Relaxed structures: MgSnSb2

Films of MgSnSb2 with (110) faces were cut to different thicknesses. Each has the bulk's composition, and bare surfaces. The in-plane lattice was held at the bulk's, and all atoms relaxed.

The (110) surface of MgSnSb2 (I-42d), 4.6 Å film, relaxed in HSE06:
8
Lattice="7.9383 -0.0001 0 -2.5197 7.5279 0 0 0 15.3215" pbc="T T F"
Sb 2.94 6.413 6.008
Sb 0.278 2.674 6.455
Sn 7.609 0.03 7.216
Mg 2.624 4.056 7.505
Mg 3.884 0.292 7.816
Sn 6.35 3.794 8.106
Sb -0.982 6.438 8.867
Sb 4.2 2.649 9.313

The (110) surface of MgSnSb2 (I-42d), 4.6 Å film, relaxed in PBEsol:
8
Lattice="7.9162 -0.0005 0 -2.513 7.5067 0 0 0 15.3215" pbc="T T F"
Sb 2.927 6.385 5.996
Sb 0.301 2.656 6.464
Sn 7.581 0.022 7.231
Mg 2.605 4.073 7.551
Mg 3.861 0.319 7.771
Sn 6.324 3.776 8.09
Sb -0.956 6.409 8.857
Sb 4.184 2.631 9.325

The (110) surface of MgSnSb2 (I-42d), 4.6 Å film, relaxed in r2SCAN:
8
Lattice="7.9514 -0.0041 0 -2.5276 7.5389 0 0 0 15.3215" pbc="T T F"
Sb 2.935 6.421 6.014
Sb 0.284 2.677 6.457
Sn 7.624 0.023 7.213
Mg 2.625 4.062 7.503
Mg 3.888 0.292 7.818
Sn 6.36 3.793 8.108
Sb -0.98 6.447 8.864
Sb 4.199 2.652 9.308

The (110) surface of MgSnSb2 (I-42d), 6.9 Å film, relaxed in HSE06:
12
Lattice="7.9383 -0.0001 0 -2.5197 7.5279 0 0 0 17.6338" pbc="T T F"
Sb 2.754 6.611 6.138
Sb -0.052 2.808 6.337
Sn 7.659 0.065 6.954
Mg 2.516 3.92 6.974
Sb -0.945 6.517 8.746
Sn -1.133 3.673 8.817
Mg 1.879 7.219 8.817
Sb 4.168 2.592 8.887
Mg 7.729 0.134 10.66
Sn 2.559 4.008 10.68
Sb 0.03 2.922 11.297
Sb 2.733 6.582 11.495

The (110) surface of MgSnSb2 (I-42d), 6.9 Å film, relaxed in PBEsol:
12
Lattice="7.9162 -0.0005 0 -2.513 7.5067 0 0 0 17.6338" pbc="T T F"
Sb 2.749 6.616 6.139
Sb -0.057 2.81 6.333
Sn 7.66 0.076 6.969
Mg 2.472 3.946 7.036
Sn -1.127 3.66 8.817
Sb -0.905 6.511 8.767
Mg 1.934 7.155 8.817
Sb 4.156 2.544 8.867
Mg 7.661 0.156 10.598
Sn 2.548 3.972 10.664
Sb 0.019 2.915 11.3
Sb 2.703 6.553 11.495

The (110) surface of MgSnSb2 (I-42d), 6.9 Å film, relaxed in r2SCAN:
12
Lattice="7.9514 -0.0041 0 -2.5276 7.5389 0 0 0 17.6338" pbc="T T F"
Sb 2.749 6.613 6.145
Sb -0.049 2.813 6.329
Sn 7.675 0.061 6.937
Mg 2.514 3.923 6.982
Sb -0.947 6.531 8.747
Sn -1.133 3.676 8.817
Mg 1.874 7.23 8.817
Sb 4.169 2.588 8.887
Mg 7.741 0.134 10.652
Sn 2.563 4.009 10.697
Sb 0.029 2.921 11.305
Sb 2.737 6.596 11.489

The (110) surface of MgSnSb2 (I-42d), 9.2 Å film, relaxed in HSE06:
16
Lattice="7.9383 -0.0001 0 -2.5197 7.5279 0 0 0 19.946" pbc="T T F"
Sb 2.788 6.66 6.064
Sb -0.05 2.797 6.333
Mg 2.458 4.033 7.017
Sn 7.619 0.093 7.097
Mg 1.719 7.411 8.603
Sn -1.177 3.669 8.766
Sb 4.096 2.711 8.85
Sb -1.007 6.503 8.888
Sb 0.127 2.711 11.096
Sb 2.963 6.502 11.058
Sn 2.792 3.669 11.18
Mg -2.25 7.411 11.343
Sn 3.65 0.093 12.849
Mg 6.427 4.033 12.929
Sb 3.919 2.797 13.613
Sb -1.181 6.66 13.882

The (110) surface of MgSnSb2 (I-42d), 9.2 Å film, relaxed in PBEsol:
16
Lattice="7.9162 -0.0005 0 -2.513 7.5067 0 0 0 19.946" pbc="T T F"
Sb 2.78 6.66 6.067
Sb -0.056 2.788 6.335
Sn 7.608 0.097 7.123
Mg 2.412 4.057 7.07
Mg 1.743 7.377 8.608
Sb 4.069 2.681 8.841
Sn -1.18 3.641 8.772
Sb -0.979 6.477 8.901
Sb 2.98 6.477 11.045
Sb 0.111 2.682 11.105
Sn 2.779 3.641 11.174
Mg -2.215 7.377 11.338
Sn 3.65 0.097 12.823
Mg 6.37 4.057 12.876
Sb 3.902 2.788 13.611
Sb -1.178 6.661 13.879

The (110) surface of MgSnSb2 (I-42d), 9.2 Å film, relaxed in r2SCAN:
16
Lattice="7.9514 -0.0041 0 -2.5276 7.5389 0 0 0 19.946" pbc="T T F"
Sb 2.776 6.664 6.075
Sb -0.048 2.805 6.324
Mg 2.459 4.032 7.015
Sn 7.634 0.09 7.073
Mg 1.72 7.419 8.615
Sb 4.101 2.707 8.841
Sn -1.176 3.675 8.765
Sb -1.009 6.519 8.877
Sb 0.125 2.709 11.105
Sb 2.967 6.517 11.069
Sn 2.799 3.673 11.181
Mg -2.256 7.421 11.331
Sn 3.658 0.092 12.873
Mg 6.434 4.03 12.931
Sb 3.928 2.803 13.622
Sb -1.2 6.666 13.871
